Relaxed structures from a DFT study of BCl3 adsorbed on bare amorphous InGaZnO4

They can include metastable forms and reference structures, such as a clean host or a free molecule. Learned potentials proposed many of the starting structures, and made any amorphous part.

A slab (BCl3Ga12H6In12O51Zn12), relaxed in r2SCAN+rVV10 with the first 49 atoms held:
97
Lattice="10.829 0 0 0.3179 10.7511 0 0 0 32" pbc="T T F"
H 6.159 1.301 5.038
H 9.985 6.903 5
O 6.706 1.677 5.732
H 1.831 8.44 5.737
O 10.09 6.826 5.95
H 6.772 5.285 6.134
O 8.868 9.608 6.05
O 2.513 8.651 6.381
H 3.297 10.146 6.561
Zn 3.717 7.121 6.902
Zn 6.086 3.032 7.03
O 6.423 4.947 6.963
O 2.601 5.678 7.016
In 7.698 0.346 7.124
Zn 0.766 6.134 7.088
Ga 9.493 8.29 7.071
O 3.888 10.652 7.162
O 5.386 7.717 7.442
O 4.489 2.702 8.114
O 0.259 7.92 8.051
O 1.716 3.176 8.243
Zn 1.709 9.127 8.236
Ga 4.83 9.322 8.173
O 7.258 2.042 8.269
In 2.622 1.39 8.402
H 9.552 5.044 8.396
O 10.501 5.272 8.447
O 8.415 7.617 8.45
O 6.345 10.305 8.376
In 3.377 4.463 8.578
In 6.727 6.307 8.645
O 9.246 10.389 8.787
O 0.994 0.127 8.881
O 3.435 8.629 9.243
In 5.629 1.426 9.6
O 8.09 4.944 9.619
O 4.987 5.459 9.582
Ga 10.218 0.599 9.681
O 9.913 2.411 9.734
Zn 8.079 2.971 9.749
In 10.23 7.105 9.838
In 7.68 9.351 9.783
In 0.573 3.853 9.89
O 3.678 0.929 10.12
O 2.184 5.177 10.183
Zn 4.381 7.154 10.381
O 6.287 7.765 10.385
O 6.467 2.804 10.964
Zn 2.419 8.977 10.968
O 6.536 0.051 11.009
O 0.624 8.396 11.027
O 10.44 5.52 11.18
O 8.852 8.289 11.158
O 1.493 2.407 11.323
Zn 5.727 4.572 11.286
Ga 8.718 4.978 11.414
O 10 0.248 11.516
Ga 2.947 1.326 11.834
O 3.327 7.419 11.972
Ga 7.264 7.514 12.101
Ga 10.206 9.217 12.142
O 9.012 3.371 12.249
In 2.424 5.479 12.231
O 7.198 5.672 12.17
O 2.964 10.223 12.353
In 10.661 2.008 12.578
O 4.281 4.563 12.576
In 6.517 1.204 12.664
Zn 4.303 8.943 12.843
O 4.435 1.676 12.862
O 6.015 8.447 13.166
O 8.522 7.856 13.561
O 1.538 1.531 13.832
Ga 4.752 3.285 13.83
O 1.268 4.769 13.783
O 6.599 2.913 13.928
O 10.75 9.669 13.857
Zn 1.768 10.412 13.945
Ga 8.345 3.402 14.019
O 7.623 10.681 14.205
O 9.501 2.008 14.364
Ga 7.184 8.944 14.532
O 8.935 4.963 14.761
Zn 9.099 0.24 14.868
Ga 8.594 6.772 15.101
In 1.984 3.092 15.157
Ga 10.831 5.119 15.157
O 2.185 9.011 15.276
O 3.936 3.31 15.4
Zn 0.255 8.559 15.51
O 10.403 6.846 15.619
Cl 4.62 10.067 15.61
O 7.35 7.795 15.924
B 3.285 8.904 16.003
O 0.544 3.866 16.3
Cl 10.141 10.151 16.853
Cl 3.528 7.732 17.259

A slab (BCl3Ga12H6In12O51Zn12), relaxed in r2SCAN+rVV10 with the first 49 atoms held:
97
Lattice="10.829 0 0 0.3179 10.7511 0 0 0 32" pbc="T T F"
H 6.159 1.301 5.038
H 9.985 6.903 5
O 6.706 1.677 5.732
H 1.831 8.44 5.737
O 10.09 6.826 5.95
H 6.772 5.285 6.134
O 8.868 9.608 6.05
O 2.513 8.651 6.381
H 3.297 10.146 6.561
Zn 3.717 7.121 6.902
Zn 6.086 3.032 7.03
O 6.423 4.947 6.963
O 2.601 5.678 7.016
In 7.698 0.346 7.124
Zn 0.766 6.134 7.088
Ga 9.493 8.29 7.071
O 3.888 10.652 7.162
O 5.386 7.717 7.442
O 4.489 2.702 8.114
O 0.259 7.92 8.051
O 1.716 3.176 8.243
Zn 1.709 9.127 8.236
Ga 4.83 9.322 8.173
O 7.258 2.042 8.269
In 2.622 1.39 8.402
H 9.552 5.044 8.396
O 10.501 5.272 8.447
O 8.415 7.617 8.45
O 6.345 10.305 8.376
In 3.377 4.463 8.578
In 6.727 6.307 8.645
O 9.246 10.389 8.787
O 0.994 0.127 8.881
O 3.435 8.629 9.243
In 5.629 1.426 9.6
O 8.09 4.944 9.619
O 4.987 5.459 9.582
Ga 10.218 0.599 9.681
O 9.913 2.411 9.734
Zn 8.079 2.971 9.749
In 10.23 7.105 9.838
In 7.68 9.351 9.783
In 0.573 3.853 9.89
O 3.678 0.929 10.12
O 2.184 5.177 10.183
Zn 4.381 7.154 10.381
O 6.287 7.765 10.385
O 6.467 2.804 10.964
Zn 2.419 8.977 10.968
O 6.557 0.067 11.006
O 0.604 8.407 10.989
O 10.437 5.522 11.19
O 8.836 8.3 11.191
Zn 5.696 4.557 11.301
Ga 8.702 4.993 11.422
O 9.982 0.306 11.548
O 1.512 2.602 11.481
Ga 2.89 1.328 11.756
O 3.163 7.251 11.892
Ga 7.176 7.527 12.126
Ga 10.229 9.261 12.076
In 2.295 5.286 12.225
O 7.167 5.671 12.166
O 2.615 10.399 12.166
O 9.014 3.411 12.301
O 4.255 4.613 12.622
In 6.332 1.153 12.684
In 10.665 2.073 12.673
O 4.301 1.711 12.88
O 5.808 8.341 13.197
Zn 4.024 7.867 13.451
O 8.357 7.877 13.599
O 1.153 4.676 13.835
O 6.501 2.883 13.915
Ga 4.665 3.3 13.857
O 10.688 9.643 13.891
Zn 1.887 10.463 13.917
Ga 8.237 3.381 14.02
O 1.326 1.536 14.105
O 7.402 10.607 14.233
Zn 8.938 0.123 14.413
O 9.34 1.938 14.381
O 2.48 8.711 14.557
Ga 6.923 8.867 14.591
O 8.812 4.931 14.825
Ga 8.511 6.777 15.1
Zn 0.559 8.258 15.079
Ga 10.703 5.044 15.195
In 1.937 3.107 15.311
O 3.892 3.355 15.448
O 10.347 6.825 15.538
Cl 3.9 6.84 15.77
B 3.163 8.58 15.803
O 7.302 7.781 15.998
Cl 4.515 9.853 15.981
O 0.455 3.88 16.406
Cl 1.848 8.779 17.152

A slab (BCl3Ga12H6In12O51Zn12), relaxed in r2SCAN+rVV10 with the first 49 atoms held:
97
Lattice="10.829 0 0 0.3179 10.7511 0 0 0 32" pbc="T T F"
H 6.159 1.301 5.038
H 9.985 6.903 5
O 6.706 1.677 5.732
H 1.831 8.44 5.737
O 10.09 6.826 5.95
H 6.772 5.285 6.134
O 8.868 9.608 6.05
O 2.513 8.651 6.381
H 3.297 10.146 6.561
Zn 3.717 7.121 6.902
Zn 6.086 3.032 7.03
O 6.423 4.947 6.963
O 2.601 5.678 7.016
In 7.698 0.346 7.124
Zn 0.766 6.134 7.088
Ga 9.493 8.29 7.071
O 3.888 10.652 7.162
O 5.386 7.717 7.442
O 4.489 2.702 8.114
O 0.259 7.92 8.051
O 1.716 3.176 8.243
Zn 1.709 9.127 8.236
Ga 4.83 9.322 8.173
O 7.258 2.042 8.269
In 2.622 1.39 8.402
H 9.552 5.044 8.396
O 10.501 5.272 8.447
O 8.415 7.617 8.45
O 6.345 10.305 8.376
In 3.377 4.463 8.578
In 6.727 6.307 8.645
O 9.246 10.389 8.787
O 0.994 0.127 8.881
O 3.435 8.629 9.243
In 5.629 1.426 9.6
O 8.09 4.944 9.619
O 4.987 5.459 9.582
Ga 10.218 0.599 9.681
O 9.913 2.411 9.734
Zn 8.079 2.971 9.749
In 10.23 7.105 9.838
In 7.68 9.351 9.783
In 0.573 3.853 9.89
O 3.678 0.929 10.12
O 2.184 5.177 10.183
Zn 4.381 7.154 10.381
O 6.287 7.765 10.385
O 6.467 2.804 10.964
Zn 2.419 8.977 10.968
O 0.564 8.487 10.912
O 6.599 0.101 10.955
O 10.421 5.549 11.199
Zn 5.721 4.577 11.296
O 1.516 2.478 11.415
Ga 8.694 4.999 11.433
O 8.753 8.319 11.391
O 9.997 0.34 11.528
Ga 2.93 1.272 11.798
O 3.187 7.296 11.9
Ga 10.226 9.324 12.065
In 2.39 5.345 12.224
O 7.177 5.711 12.181
Ga 7.077 7.561 12.173
O 9.032 3.416 12.318
O 2.824 10.277 12.279
In 6.439 1.252 12.601
O 4.299 4.593 12.613
In 10.694 2.057 12.663
O 4.37 1.702 12.878
O 5.693 8.577 12.998
Zn 3.837 8.498 13.32
O 1.231 4.569 13.754
O 10.685 9.559 13.842
O 6.557 2.928 13.919
Ga 4.72 3.293 13.854
O 1.415 1.5 14.032
O 7.895 7.798 14.013
Zn 1.913 10.423 14.043
O 7.561 10.681 14.009
Ga 8.306 3.332 14.061
O 9.423 1.902 14.396
Ga 6.677 9.163 14.446
Zn 9.044 0.056 14.623
O 2.538 8.755 14.68
Zn 0.858 8.063 14.779
O 8.905 4.877 14.86
Ga 10.816 4.954 15.114
Ga 8.678 6.696 15.185
In 2.022 3.028 15.283
O 10.538 6.772 15.301
O 3.96 3.343 15.453
Cl 5.547 9.225 16.256
O 0.556 3.841 16.374
O 8.113 7.167 16.861
Cl 9.368 9.673 16.875
B 8.325 8.24 17.558
Cl 7.833 8.526 19.199
